Relaxed structures: Pd(111) on YF3(111) (β-YF3 structure)

The metal film is strained to fit the substrate, and the learned potential PET-MAD placed it. DFT then relaxed the substrate's upper half and the film's two nearest planes, with the rest of the film rigid.

The substrate's slab alone (72 F and 24 Y atoms), relaxed in r2SCAN+rVV10:
96
Lattice="2.4516 7.7232 0 -12.9627 7.7232 0 0 0 29.1192" pbc="T T F"
F -8.694 6.795 5.5
F -0.987 6.795 5.5
F -11.909 9.052 5.818
F -4.202 9.052 5.818
F -0.97 3.662 6.091
F -3.184 5.338 6.112
F -6.226 11.386 6.091
F -8.44 13.062 6.112
Y -10.653 7.451 6.529
Y -2.945 7.451 6.529
F -8.822 8.984 6.56
F -1.115 8.984 6.56
F -5.092 3.462 6.693
F -10.348 11.185 6.693
Y -7.254 7.324 7.004
Y 0.453 7.324 7.004
Y -2.931 3.373 7.166
Y -8.186 11.096 7.166
F -1.231 1.601 7.388
F -5.026 6.955 7.369
F -6.487 9.325 7.388
F -10.282 14.678 7.369
Y 0.62 2.959 7.475
Y -4.636 10.682 7.475
F -6.847 5.274 7.773
F 0.86 5.274 7.773
F -9.194 6.739 8.098
F -1.487 6.739 8.098
F -10.951 8.944 8.188
F -3.244 8.944 8.188
F -1.248 3.982 8.595
F -6.503 11.705 8.595
F -3.597 4.926 8.676
F -8.853 12.649 8.676
F -3.288 2.166 9.217
F -6.89 7.483 9.17
F 0.817 7.483 9.17
F -8.543 9.89 9.217
F -5.745 3.548 9.325
F -11 11.271 9.325
Y -5.464 5.787 9.659
Y -10.72 13.51 9.659
F 0.08 1.859 9.787
F -5.176 9.582 9.787
F -11.321 7.111 9.885
F -3.614 7.111 9.885
Y -1.919 5.577 10.059
Y -7.174 13.301 10.059
Y -10.697 9.302 10.375
Y -2.99 9.302 10.375
F -7.43 5.317 10.629
F 0.277 5.317 10.629
F -8.992 7.761 10.596
F -1.285 7.761 10.596
Y -1.881 1.395 10.816
Y -7.136 9.118 10.816
F -1.584 3.598 11.156
F -6.84 11.321 11.156
F -4.062 4.945 11.255
F -5.725 7.387 11.299
F 1.982 7.387 11.299
F -9.317 12.669 11.255
F -9.019 9.959 11.784
F -1.312 9.959 11.784
F -11.381 10.891 11.873
F -3.674 10.891 11.873
F -9.351 5.908 12.283
F -1.644 5.908 12.283
F -11.125 8.141 12.361
F -3.418 8.141 12.361
F -0.513 1.879 12.712
F -5.769 9.602 12.712
Y -0.274 4.183 13.036
Y -5.529 11.906 13.036
F -6.135 5.537 13.074
F 1.572 5.537 13.074
F -7.584 7.918 13.118
F 0.124 7.918 13.118
Y -4.436 3.765 13.304
Y -9.691 11.488 13.304
Y -5.356 7.541 13.453
Y 2.351 7.541 13.453
F -2.274 3.677 13.788
F -7.53 11.401 13.788
F -3.791 5.882 13.887
Y -9.668 7.421 13.922
Y -1.961 7.421 13.922
F -9.046 13.605 13.887
F -9.432 9.53 14.356
F -1.725 9.53 14.356
F -11.64 11.208 14.4
F -3.933 11.208 14.4
F -8.424 5.815 14.663
F -0.717 5.815 14.663
F -11.624 8.066 14.96
F -3.917 8.066 14.96

The strained film alone (72 Pd atoms), relaxed in r2SCAN+rVV10:
72
Lattice="2.4516 7.7232 0 -12.9627 7.7232 0 0 0 29.1192" pbc="T T F"
Pd -1.401 0.845 17.161
Pd -3.289 2.991 17.161
Pd -0.584 3.42 17.161
Pd -7.882 4.707 17.161
Pd -5.177 5.136 17.161
Pd -2.472 5.565 17.161
Pd 0.233 5.994 17.161
Pd -9.771 6.852 17.161
Pd -7.065 7.281 17.161
Pd -4.36 7.71 17.161
Pd -1.655 8.14 17.161
Pd -11.659 8.998 17.161
Pd -8.953 9.427 17.161
Pd -6.248 9.856 17.161
Pd -3.543 10.285 17.161
Pd -10.841 11.572 17.161
Pd -8.136 12.001 17.161
Pd -10.024 14.146 17.161
Pd 0.026 0.215 19.417
Pd -1.862 2.361 19.417
Pd 0.843 2.79 19.417
Pd -6.455 4.077 19.417
Pd -3.75 4.506 19.417
Pd -1.045 4.935 19.417
Pd 1.66 5.364 19.417
Pd -8.343 6.222 19.417
Pd -5.638 6.652 19.417
Pd -2.933 7.081 19.417
Pd -0.228 7.51 19.417
Pd -10.231 8.368 19.417
Pd -7.526 8.797 19.417
Pd -4.821 9.226 19.417
Pd -2.116 9.655 19.417
Pd -9.414 10.942 19.417
Pd -6.709 11.371 19.417
Pd -8.597 13.517 19.417
Pd -0.417 1.738 21.638
Pd -5.01 3.454 21.638
Pd -2.305 3.883 21.638
Pd 0.4 4.312 21.638
Pd -6.898 5.599 21.638
Pd -4.193 6.029 21.638
Pd -1.488 6.458 21.638
Pd 1.218 6.887 21.638
Pd -11.491 7.316 21.638
Pd -8.786 7.745 21.638
Pd -6.081 8.174 21.638
Pd -3.376 8.603 21.638
Pd -0.67 9.032 21.638
Pd -10.674 9.89 21.638
Pd -7.969 10.319 21.638
Pd -5.264 10.748 21.638
Pd -9.857 12.465 21.638
Pd -7.152 12.894 21.638
Pd -3.479 2.882 23.884
Pd -0.774 3.311 23.884
Pd -5.367 5.027 23.884
Pd -2.662 5.456 23.884
Pd 0.043 5.885 23.884
Pd -9.96 6.744 23.884
Pd -7.255 7.173 23.884
Pd -4.55 7.602 23.884
Pd -1.845 8.031 23.884
Pd 0.861 8.46 23.884
Pd -11.848 8.889 23.884
Pd -9.143 9.318 23.884
Pd -6.438 9.747 23.884
Pd -3.733 10.176 23.884
Pd -11.031 11.463 23.884
Pd -8.326 11.892 23.884
Pd -5.621 12.321 23.884
Pd -10.214 14.038 23.884
